Relaxed structures from a DFT study of interstitial O near the interface of SiO2 on Si3N4

They can include metastable forms and reference structures, such as a clean host or a free molecule. Learned potentials proposed many of the starting structures, and made any amorphous part.

A periodic cell (H11N81O76Si97), relaxed in HSE06:
265
Lattice="11.3 0 0 0 11.3 0 0.0291 0.0511 25.4063" pbc="T T T"
O 6.325 10.117 0.151
Si 6.88 8.595 0.27
Si 3.228 9.703 0.314
O 10.5 10.565 0.336
O 8.996 5.902 0.385
N 1.803 6.452 0.357
N 10.732 7.845 0.448
Si 9.641 2.235 0.702
O 5 5.904 0.817
N 4.204 8.347 0.837
O 11.089 2.936 0.949
N 1.684 9.243 0.871
Si 1.157 2.01 1.062
Si 6.134 4.783 1.103
N 3.795 11.125 1.078
N 8.307 3.077 1.297
Si 3.487 3.814 1.334
Si 5.524 10.887 1.284
Si 10.018 6.599 1.427
N 6.275 1.019 1.617
O 2.562 2.524 1.678
N 5.095 3.497 1.736
N 9.273 0.855 1.842
N 6.641 7.941 1.859
Si 10.627 11.108 1.891
N 11.212 5.488 2.01
Si 1.532 6.114 1.978
Si 7.781 1.577 2.077
N 0.677 0.868 2.213
N 2.721 4.943 2.346
N 7.123 5.26 2.449
Si 5.048 8.396 2.399
Si 1.311 9.165 2.563
Si 5.526 2.135 2.722
Si 8.047 3.869 2.81
N 5.215 10.041 2.804
N 9.169 7.085 2.922
N 10.995 9.751 2.861
Si 3.766 11.005 2.865
Si 7.415 6.897 2.98
H 10.281 9.037 2.957
N 1.491 7.521 3.088
N 7.082 2.522 3.412
Si 10.99 4.59 3.46
H 3.646 6.869 3.502
N 2.392 10.166 3.47
N 4.311 1.245 3.624
N 0.886 3.399 3.742
N 9.502 3.813 3.743
N 4.436 7.457 3.718
Si 0.708 1.671 3.822
Si 2.388 4.216 3.855
H 9.708 1.767 4.106
N 10.482 1.239 4.471
N 11.188 5.958 4.649
Si 9.681 6.676 4.553
N 6.859 7.337 4.614
N 2.439 5.637 4.745
Si 1.367 6.889 4.737
N 1.962 1.106 4.875
N 3.436 3.492 4.997
Si 3.513 1.833 5.088
N 8.467 5.519 5.127
Si 1.92 10.678 5.056
H 7.365 2.486 5.189
Si 5.277 7.157 5.188
Si 9.039 3.98 5.46
N 0.392 10.37 5.696
Si 10.361 0.254 5.803
N 9.313 7.71 5.889
H 5.614 10.739 5.907
N 7.994 2.735 5.961
Si 3.321 4.945 5.975
Si 7.815 6.795 5.961
N 4.886 5.609 6.059
N 1.895 7.653 6.227
N 3.097 10.082 6.163
N 9.014 10.608 6.281
H 10.905 4.885 6.351
N 10.207 4.212 6.643
N 5.116 8.245 6.562
N 4.148 1.459 6.66
Si 4.426 11.038 6.707
Si 3.403 8.492 6.807
Si 9.395 9.022 6.921
N 10.825 0.813 7.33
N 2.301 5.11 7.396
N 7.012 6.469 7.428
Si 0.475 10.635 7.404
Si 7.425 2.429 7.538
Si 5.776 5.181 7.488
Si 1.87 6.751 7.749
N 7.761 9.089 7.742
Si 8.071 10.822 7.723
N 6.847 0.752 7.799
N 5.974 3.412 7.757
Si 6.373 8.074 7.878
N 10.868 9.279 7.966
Si 4.54 2.401 8.133
N 1.725 0.229 8.245
N 0.58 3.135 8.347
Si 10.249 3.759 8.256
N 3.217 7.636 8.32
N 4.438 10.5 8.354
Si 0.543 1.467 8.493
N 8.898 2.684 8.48
Si 1.958 4.043 8.685
N 4.891 5.477 8.901
Si 5.767 0.095 9.022
N 3.204 3.005 9.033
N 0.635 6.958 8.954
N 8.88 11.136 9.191
Si 0.376 8.622 9.308
Si 2.932 10.834 9.255
Si 4.328 6.978 9.463
N 5.674 8.063 9.499
N 4.929 1.426 9.558
Si 9.348 1.45 9.581
N 10.231 4.857 9.578
H 5.205 4.883 9.658
N 1.892 9.544 9.862
N 10.997 1.238 9.994
H 9.323 5.066 9.968
N 1.72 4.86 10.194
Si 0.252 5.758 10.203
N 6.511 10.528 10.245
N 3.754 0.804 10.27
Si 3.125 2.344 10.697
Si 8.036 11.148 10.672
N 8.333 1.566 10.945
H 8.868 7.229 10.931
N 11.013 8.793 10.877
Si 5.895 9.074 10.874
N 3.864 6.532 11.061
O 1.703 2.008 11.402
Si 2.93 5.088 11.387
Si 1.264 9.351 11.446
Si 0.388 1.067 11.52
N 3.735 3.585 11.748
Si 10.024 7.669 11.728
N 11.169 6.343 11.81
N 4.488 9.178 11.918
O 7.045 8.735 11.993
N 0.978 10.846 12.202
Si 3.762 7.671 12.343
N 8.65 10.802 12.261
N 2.055 8.121 12.434
Si 8.904 1.234 12.505
N 10.553 1.695 12.685
O 2.212 5.514 12.794
Si 1.136 6.72 12.925
O 5.634 4.75 13.021
Si 7.399 9.97 13.034
N 6.053 11.095 13.033
Si 4.497 3.6 13.318
N 9.611 8.245 13.293
Si 4.588 10.265 13.306
H 10.174 9.055 13.528
O 3.242 11.143 13.521
O 7.895 1.734 13.676
O 5.271 2.248 13.681
N 4.655 7.077 13.778
Si 1.659 10.86 13.767
O 7.471 6.783 13.912
Si 6.402 1.173 13.987
Si 6.021 6.005 13.959
Si 11.293 1.997 14.178
O 1.049 3.209 14.262
O 0.772 6.986 14.492
Si 8.425 7.984 14.51
O 0.871 0.693 14.564
O 3.514 3.818 14.64
N 7.556 9.472 14.676
O 1.385 9.551 14.658
N 4.835 9.579 14.898
O 10.159 2.216 15.277
Si 4.477 7.961 15.251
Si 2.165 3.36 15.444
O 6.2 5.235 15.381
Si 1.459 8.136 15.425
O 6.348 0.546 15.493
Si 6.263 10.209 15.653
O 2.979 7.736 15.775
O 9.141 7.79 15.942
O 2.364 1.927 16.24
O 5.541 7.445 16.386
O 1.488 4.415 16.521
Si 6.293 6.045 16.767
Si 10.207 2.012 16.867
O 10.443 5.801 16.866
O 0.779 8.315 16.872
O 8.73 1.54 17.238
Si 9.28 6.849 17.246
O 0.068 0.985 17.286
O 6.145 9.99 17.267
Si 1.674 0.937 17.379
O 7.78 6.225 17.381
Si 0.163 4.696 17.451
O 1.96 10.616 17.493
O 10.559 3.379 17.613
O 5.467 5.163 17.795
Si 1.203 9.294 18.105
O 4.693 2.806 18.381
Si 7.953 1.8 18.615
O 7.274 3.271 18.638
O 2.265 1.608 18.73
O 9.666 7.573 18.656
Si 5.821 10.783 18.65
O 4.365 0.174 18.786
O 6.81 0.721 18.773
Si 5.797 3.929 18.764
O 11.094 9.753 18.766
O 0.542 5.145 18.939
Si 3.827 1.664 19.137
O 2.073 8.411 19.185
Si 9.977 8.89 19.563
O 9.029 1.505 19.772
O 8.556 9.607 19.811
O 6.027 9.843 19.961
O 5.717 4.624 20.212
O 3.822 6.581 20.218
Si 0.716 4.995 20.532
Si 2.489 7.488 20.476
O 3.915 2.14 20.675
O 1.816 3.827 20.735
Si 7.359 9.848 20.89
O 1.307 6.459 20.951
Si 4.815 5.628 21.099
O 10.606 8.765 21.065
Si 8.949 0.99 21.301
O 10.639 4.559 21.327
Si 3.113 3.26 21.514
O 7.647 11.323 21.548
O 10.22 0.065 21.666
O 2.865 8.479 21.711
O 3.958 4.564 21.978
O 5.775 6.543 21.995
O 7.262 8.703 22.033
O 8.945 2.41 22.086
Si 10.83 9.957 22.168
O 1.105 10.265 22.411
Si 10.035 3.552 22.489
O 2.65 2.456 22.811
Si 6.806 7.391 22.892
O 11.279 2.678 23.009
Si 2.182 9.198 22.975
O 8.08 6.463 23.286
O 10.124 9.43 23.517
Si 1.403 2.928 23.687
O 9.337 4.325 23.731
O 1.454 4.605 23.765
O 1.28 8.121 23.794
O 3.684 6.531 24.029
O 3.228 9.798 24.07
N 6.12 7.76 24.42
Si 8.327 5.356 24.458
Si 2.548 5.485 24.593
H 9.55 1.796 24.739
O 1.501 1.87 24.91
O 6.922 4.752 25.04
Si 9.964 9.241 25.107
O 3.362 4.219 25.193
Si 4.712 7.144 25.159
Si 1.082 7.965 25.384
O 8.453 8.85 25.388

A periodic cell (H11N81O76Si97, charge -1, net moment 1 μB), relaxed in HSE06:
265
Lattice="11.3 0 0 0 11.3 0 0.0291 0.0511 25.4063" pbc="T T T"
O 6.309 10.135 0.149
Si 6.868 8.614 0.264
Si 3.22 9.717 0.32
O 10.492 10.579 0.342
O 9.004 5.907 0.377
N 1.793 6.466 0.365
N 10.722 7.859 0.449
Si 9.636 2.251 0.712
O 4.999 5.912 0.804
N 4.196 8.36 0.83
N 1.678 9.259 0.884
O 11.086 2.949 0.952
Si 1.153 2.022 1.073
Si 6.132 4.792 1.1
N 3.784 11.138 1.086
N 8.305 3.097 1.306
Si 3.482 3.83 1.338
Si 5.514 10.905 1.29
Si 10.011 6.611 1.432
N 6.272 1.035 1.617
O 2.56 2.537 1.679
N 5.092 3.508 1.73
N 9.266 0.871 1.841
N 6.63 7.954 1.846
Si 10.622 11.125 1.901
N 11.204 5.502 2.019
Si 1.524 6.129 1.989
Si 7.776 1.597 2.085
N 0.676 0.879 2.22
N 2.713 4.956 2.346
N 7.116 5.277 2.442
Si 5.038 8.412 2.396
Si 1.308 9.185 2.585
Si 5.518 2.149 2.727
Si 8.041 3.889 2.823
N 5.209 10.055 2.803
N 9.154 7.106 2.913
N 10.988 9.765 2.863
Si 3.758 11.019 2.883
Si 7.4 6.915 2.977
H 10.275 9.053 2.97
N 1.479 7.537 3.096
N 7.073 2.541 3.413
Si 10.981 4.608 3.477
H 3.619 6.899 3.497
N 2.387 10.182 3.499
N 4.307 1.259 3.624
N 0.876 3.41 3.743
N 4.413 7.481 3.706
Si 0.709 1.679 3.843
N 9.493 3.835 3.755
Si 2.38 4.225 3.857
H 9.727 1.837 4.152
N 10.478 1.247 4.472
Si 9.658 6.705 4.553
N 6.831 7.373 4.594
N 2.414 5.645 4.743
N 11.164 5.983 4.653
Si 1.35 6.902 4.75
N 1.969 1.124 4.891
N 3.441 3.51 4.983
Si 3.528 1.849 5.109
N 8.432 5.548 5.108
Si 1.913 10.698 5.101
H 7.409 2.462 5.192
Si 5.25 7.196 5.182
Si 9.022 4.016 5.479
N 0.368 10.386 5.705
Si 10.328 0.274 5.816
Si 7.788 6.835 5.943
N 9.278 7.752 5.869
N 8.046 2.711 5.955
Si 3.313 4.96 5.971
N 4.863 5.658 6.032
H 5.609 10.724 6.002
N 1.878 7.658 6.236
N 3.096 10.107 6.206
N 8.962 10.648 6.286
H 10.822 5.011 6.416
N 5.088 8.277 6.559
N 4.189 1.496 6.655
N 10.147 4.308 6.686
Si 3.376 8.501 6.815
Si 4.423 11.08 6.784
Si 9.332 9.059 6.921
N 10.788 0.819 7.342
N 2.308 5.097 7.392
Si 5.781 5.229 7.447
N 6.994 6.522 7.406
Si 0.414 10.626 7.425
Si 7.427 2.453 7.534
N 6.014 3.5 7.628
N 7.713 9.126 7.734
Si 7.989 10.864 7.736
N 6.795 0.811 7.838
Si 1.865 6.73 7.758
Si 6.338 8.114 7.872
N 10.798 9.263 7.962
Si 4.619 2.488 8.129
N 1.673 0.189 8.254
N 0.556 3.136 8.301
Si 10.231 3.766 8.273
N 3.212 7.621 8.319
Si 0.537 1.469 8.49
N 8.891 2.693 8.489
N 4.396 10.649 8.451
Si 1.952 4 8.673
N 3.17 2.918 8.944
N 4.906 5.483 8.877
N 0.59 6.91 8.921
Si 5.661 0.319 9.182
N 8.845 11.144 9.189
Si 0.303 8.568 9.293
Si 2.828 10.758 9.302
Si 4.329 6.968 9.468
N 5.648 8.094 9.489
Si 9.352 1.447 9.58
N 10.223 4.831 9.619
H 5.25 4.889 9.623
N 5.115 1.812 9.657
N 1.799 9.436 9.809
N 10.998 1.245 9.986
H 9.362 4.88 10.142
N 1.742 4.851 10.163
Si 0.263 5.721 10.203
N 6.452 10.615 10.287
N 3.393 0.407 10.617
Si 3.412 2.145 10.554
Si 8.014 11.17 10.676
N 10.961 8.736 10.878
Si 5.878 9.116 10.858
N 8.357 1.576 10.96
H 8.841 7.125 10.992
N 3.881 6.488 11.058
O 1.791 2.055 11.288
Si 2.96 4.996 11.359
Si 1.225 9.31 11.42
Si 0.494 1.121 11.472
N 3.805 3.516 11.692
Si 10.013 7.598 11.743
N 11.182 6.291 11.817
O 7.063 8.748 11.945
N 4.502 9.139 11.941
N 0.999 10.831 12.163
N 8.669 10.792 12.248
Si 3.766 7.632 12.331
N 2.052 8.082 12.41
Si 8.963 1.216 12.497
N 10.612 1.692 12.659
O 2.24 5.458 12.767
Si 1.165 6.665 12.906
O 5.666 4.732 13.011
Si 7.418 9.958 13.013
N 6.067 11.074 13.05
Si 4.531 3.561 13.26
N 9.624 8.198 13.306
Si 4.594 10.245 13.304
H 10.193 9.008 13.524
O 3.248 11.104 13.572
O 7.951 1.694 13.685
O 5.33 2.238 13.684
Si 1.659 10.828 13.734
N 4.651 7.044 13.788
O 7.467 6.773 13.916
Si 6.447 1.154 13.986
Si 6.022 5.981 13.957
Si 0.03 1.974 14.155
O 1.074 3.193 14.257
O 0.813 6.93 14.483
Si 8.43 7.966 14.509
O 0.894 0.666 14.556
O 3.549 3.782 14.605
O 1.348 9.516 14.624
N 7.578 9.459 14.662
N 4.86 9.555 14.899
Si 4.49 7.944 15.248
O 10.192 2.195 15.258
Si 2.204 3.345 15.417
O 6.216 5.214 15.383
Si 1.466 8.111 15.399
O 6.382 0.532 15.499
Si 6.285 10.195 15.634
O 2.989 7.747 15.781
O 9.134 7.775 15.953
O 2.387 1.916 16.236
O 5.548 7.424 16.393
O 1.526 4.406 16.503
Si 10.235 2 16.844
Si 6.305 6.027 16.763
O 10.461 5.788 16.862
O 0.785 8.294 16.854
O 8.754 1.546 17.226
Si 9.289 6.827 17.246
O 0.085 0.965 17.28
O 6.17 9.974 17.257
Si 1.692 0.92 17.358
Si 0.197 4.684 17.426
O 7.792 6.196 17.39
O 1.974 10.597 17.48
O 10.597 3.365 17.592
O 5.476 5.151 17.797
Si 1.214 9.274 18.081
O 4.704 2.797 18.395
Si 7.971 1.795 18.598
O 7.286 3.262 18.639
Si 5.842 10.773 18.629
O 2.277 1.584 18.721
O 9.676 7.551 18.661
O 4.387 0.165 18.778
O 6.833 0.711 18.758
Si 5.81 3.921 18.766
O 11.107 9.731 18.755
O 0.569 5.131 18.921
Si 3.835 1.648 19.135
O 2.082 8.398 19.176
Si 9.99 8.874 19.556
O 9.044 1.502 19.762
O 8.571 9.598 19.804
O 6.041 9.838 19.947
O 5.732 4.621 20.214
O 3.828 6.576 20.22
Si 0.724 4.985 20.514
Si 2.492 7.483 20.471
O 3.908 2.12 20.678
O 1.821 3.817 20.732
O 1.31 6.45 20.94
Si 7.37 9.844 20.877
Si 4.823 5.621 21.096
O 10.613 8.761 21.064
Si 8.96 0.989 21.289
O 10.643 4.553 21.309
Si 3.116 3.25 21.513
O 7.659 11.32 21.535
O 10.23 0.066 21.657
O 2.858 8.471 21.713
O 3.966 4.553 21.97
O 5.776 6.54 21.995
O 7.265 8.703 22.023
O 8.952 2.408 22.075
Si 10.835 9.957 22.165
O 1.11 10.266 22.404
Si 10.038 3.556 22.479
O 2.651 2.463 22.82
Si 6.803 7.398 22.891
O 11.283 2.688 23.006
Si 2.181 9.199 22.978
O 8.079 6.475 23.287
O 10.127 9.444 23.518
Si 1.402 2.941 23.694
O 9.332 4.335 23.711
O 1.448 4.618 23.766
O 1.274 8.133 23.804
O 3.672 6.542 24.028
O 3.221 9.809 24.072
N 6.11 7.777 24.41
Si 8.329 5.363 24.455
Si 2.537 5.5 24.602
H 9.543 1.821 24.745
O 1.496 1.884 24.917
O 6.922 4.76 25.034
Si 9.957 9.257 25.11
O 3.351 4.232 25.195
Si 4.705 7.158 25.155
Si 1.075 7.982 25.398
O 8.44 8.87 25.369

A periodic cell (H11N81O76Si97, charge -2), relaxed in HSE06:
265
Lattice="11.3 0 0 0 11.3 0 0.0291 0.0511 25.4063" pbc="T T T"
O 6.326 10.152 0.145
Si 6.886 8.632 0.266
Si 3.241 9.737 0.323
O 10.512 10.599 0.341
O 9.034 5.925 0.371
N 1.825 6.493 0.368
N 10.742 7.88 0.439
Si 9.666 2.273 0.712
O 5.016 5.927 0.8
N 4.216 8.378 0.826
O 11.116 2.973 0.945
N 1.7 9.28 0.886
Si 1.179 2.041 1.08
Si 6.154 4.812 1.105
N 3.805 11.156 1.086
N 8.335 3.124 1.293
Si 3.506 3.85 1.345
Si 5.534 10.924 1.291
Si 10.033 6.64 1.434
N 6.294 1.055 1.61
O 2.589 2.554 1.676
N 5.116 3.527 1.729
N 9.288 0.893 1.829
N 6.648 7.97 1.841
Si 10.645 11.149 1.905
N 11.237 5.537 2.007
Si 1.557 6.158 1.997
Si 7.798 1.624 2.073
N 0.701 0.898 2.219
N 2.737 4.974 2.35
N 7.144 5.302 2.435
Si 5.058 8.429 2.4
Si 1.337 9.21 2.596
Si 5.542 2.165 2.732
Si 8.074 3.917 2.817
N 5.232 10.072 2.799
N 9.177 7.155 2.899
N 11.012 9.784 2.858
Si 3.781 11.041 2.896
Si 7.421 6.94 2.988
H 10.297 9.075 2.973
N 1.516 7.561 3.101
N 7.102 2.566 3.393
Si 11.015 4.648 3.467
H 3.623 6.93 3.492
N 2.412 10.205 3.509
N 4.333 1.277 3.627
N 0.898 3.432 3.736
N 9.532 3.889 3.73
N 4.428 7.498 3.7
Si 0.733 1.698 3.853
Si 2.406 4.234 3.866
H 9.761 1.896 4.196
N 10.498 1.259 4.457
N 11.185 6.029 4.635
Si 9.685 6.772 4.55
N 6.831 7.413 4.589
N 2.432 5.653 4.751
Si 1.38 6.92 4.764
N 1.991 1.138 4.894
N 3.463 3.513 4.986
Si 3.558 1.849 5.14
H 7.527 2.522 5.12
N 8.457 5.618 5.064
Si 1.936 10.713 5.131
Si 5.251 7.213 5.189
Si 9.089 4.117 5.459
N 0.383 10.394 5.711
Si 10.323 0.271 5.796
N 8.136 2.822 5.881
Si 7.802 6.882 5.935
N 9.289 7.795 5.874
Si 3.34 4.96 5.979
N 4.879 5.674 6.018
H 5.601 10.653 6.027
N 3.107 10.124 6.232
N 8.959 10.653 6.234
N 1.889 7.661 6.258
H 10.856 5.131 6.471
N 5.072 8.273 6.573
N 4.198 1.48 6.676
N 10.185 4.413 6.697
Si 4.475 11.081 6.849
Si 3.375 8.526 6.854
Si 9.283 9.111 6.931
N 10.762 0.822 7.324
Si 7.464 2.471 7.411
N 2.33 5.08 7.395
Si 5.805 5.236 7.431
N 7.005 6.546 7.391
Si 0.375 10.628 7.436
N 6.814 0.934 7.484
N 6.058 3.535 7.569
Si 7.87 10.97 7.624
N 7.656 9.184 7.686
Si 1.88 6.711 7.769
Si 6.331 8.131 7.867
N 10.748 9.273 7.979
Si 4.764 2.437 8.141
N 1.601 0.183 8.316
N 0.565 3.128 8.298
Si 10.243 3.789 8.261
N 3.215 7.607 8.346
N 8.898 2.741 8.449
Si 0.472 1.467 8.503
N 4.294 10.574 8.481
Si 1.996 3.95 8.662
N 3.234 2.879 8.921
N 4.921 5.469 8.865
N 0.578 6.88 8.908
N 8.676 11.216 9.137
Si 0.246 8.531 9.283
Si 2.732 10.71 9.333
Si 9.256 1.484 9.548
Si 4.338 6.937 9.474
N 5.663 8.055 9.504
H 5.261 4.848 9.59
N 10.219 4.835 9.625
N 5.231 1.862 9.692
Si 5.039 0.213 9.754
N 1.728 9.381 9.812
N 10.899 1.24 9.978
H 9.421 4.724 10.231
N 1.756 4.822 10.152
Si 0.273 5.693 10.196
N 6.313 10.597 10.387
Si 3.429 2.099 10.526
N 3.502 0.308 10.591
Si 7.862 11.245 10.621
N 10.906 8.675 10.877
Si 5.881 9.038 10.891
N 8.283 1.63 10.955
H 8.799 7.033 11.043
N 3.884 6.45 11.069
O 1.765 1.988 11.176
Si 0.45 1.096 11.43
Si 2.955 4.958 11.359
Si 1.164 9.267 11.417
N 3.766 3.469 11.719
N 11.175 6.243 11.824
Si 9.982 7.533 11.751
O 7.067 8.695 11.977
N 4.5 9.078 11.974
N 0.937 10.796 12.152
N 8.604 10.807 12.175
Si 3.737 7.587 12.343
N 2.022 8.053 12.416
Si 8.923 1.21 12.458
N 10.584 1.674 12.643
O 2.238 5.434 12.772
Si 1.15 6.628 12.908
O 5.65 4.703 13.028
Si 7.408 9.956 12.991
N 6.033 11.049 13.087
Si 4.511 3.532 13.265
N 9.615 8.153 13.314
Si 4.571 10.202 13.319
H 10.205 8.95 13.53
O 3.206 11.033 13.582
O 7.937 1.664 13.689
O 5.311 2.218 13.716
Si 1.609 10.789 13.713
N 4.621 7.005 13.817
O 7.439 6.756 13.946
Si 6.433 1.134 14.001
Si 5.998 5.954 13.973
Si 11.308 1.95 14.131
O 1.064 3.163 14.235
O 0.871 0.643 14.545
O 0.801 6.887 14.493
Si 8.412 7.956 14.508
O 3.535 3.768 14.618
O 1.274 9.488 14.621
N 7.582 9.46 14.65
N 4.854 9.529 14.921
O 10.191 2.192 15.256
Si 4.47 7.923 15.263
Si 2.183 3.324 15.402
O 6.204 5.19 15.404
Si 1.436 8.088 15.394
O 6.377 0.521 15.521
Si 6.286 10.181 15.627
O 2.962 7.754 15.788
O 9.106 7.768 15.964
O 2.371 1.899 16.229
O 5.518 7.402 16.419
O 1.495 4.382 16.49
Si 10.23 1.986 16.837
Si 6.287 6.013 16.776
O 10.434 5.772 16.87
O 0.766 8.268 16.86
O 8.751 1.526 17.221
Si 1.685 0.901 17.349
O 0.077 0.951 17.283
Si 9.269 6.82 17.252
O 6.186 9.956 17.258
Si 0.177 4.669 17.421
O 7.773 6.187 17.411
O 1.969 10.578 17.468
O 10.58 3.349 17.601
O 5.46 5.138 17.814
Si 1.214 9.254 18.073
O 4.705 2.78 18.402
Si 7.972 1.785 18.592
O 7.287 3.252 18.632
Si 5.85 10.759 18.623
O 2.278 1.56 18.713
O 9.668 7.542 18.668
O 4.391 0.148 18.776
O 6.833 0.703 18.764
Si 5.81 3.907 18.771
O 11.114 9.717 18.758
O 0.567 5.122 18.912
Si 3.834 1.629 19.133
O 2.094 8.39 19.169
Si 9.994 8.866 19.558
O 9.046 1.504 19.757
O 8.58 9.603 19.8
O 6.05 9.835 19.95
O 5.747 4.607 20.222
O 3.846 6.574 20.223
Si 0.733 4.982 20.504
Si 2.507 7.48 20.468
O 3.903 2.104 20.677
O 1.832 3.815 20.719
O 1.324 6.446 20.928
Si 7.381 9.845 20.876
Si 4.84 5.617 21.099
O 10.616 8.757 21.067
Si 8.974 0.99 21.285
O 10.655 4.554 21.303
Si 3.122 3.247 21.508
O 7.673 11.322 21.536
O 10.248 0.067 21.64
O 2.87 8.471 21.71
O 3.976 4.549 21.963
O 5.797 6.536 21.995
O 7.278 8.703 22.018
O 8.974 2.408 22.073
Si 10.851 9.96 22.16
O 1.128 10.268 22.385
Si 10.053 3.561 22.481
O 2.659 2.472 22.82
Si 6.819 7.402 22.895
O 11.303 2.703 23.009
Si 2.199 9.207 22.977
O 8.1 6.485 23.285
O 10.145 9.466 23.517
Si 1.421 2.958 23.705
O 9.343 4.345 23.704
O 1.469 4.635 23.767
O 1.291 8.148 23.804
O 3.694 6.554 24.023
O 3.237 9.824 24.068
N 6.127 7.792 24.407
Si 8.35 5.378 24.461
Si 2.558 5.519 24.608
H 9.579 1.844 24.743
O 1.519 1.898 24.92
O 6.939 4.781 25.032
Si 9.976 9.278 25.112
O 3.369 4.247 25.198
Si 4.722 7.175 25.157
Si 1.097 8.005 25.403
O 8.457 8.888 25.357
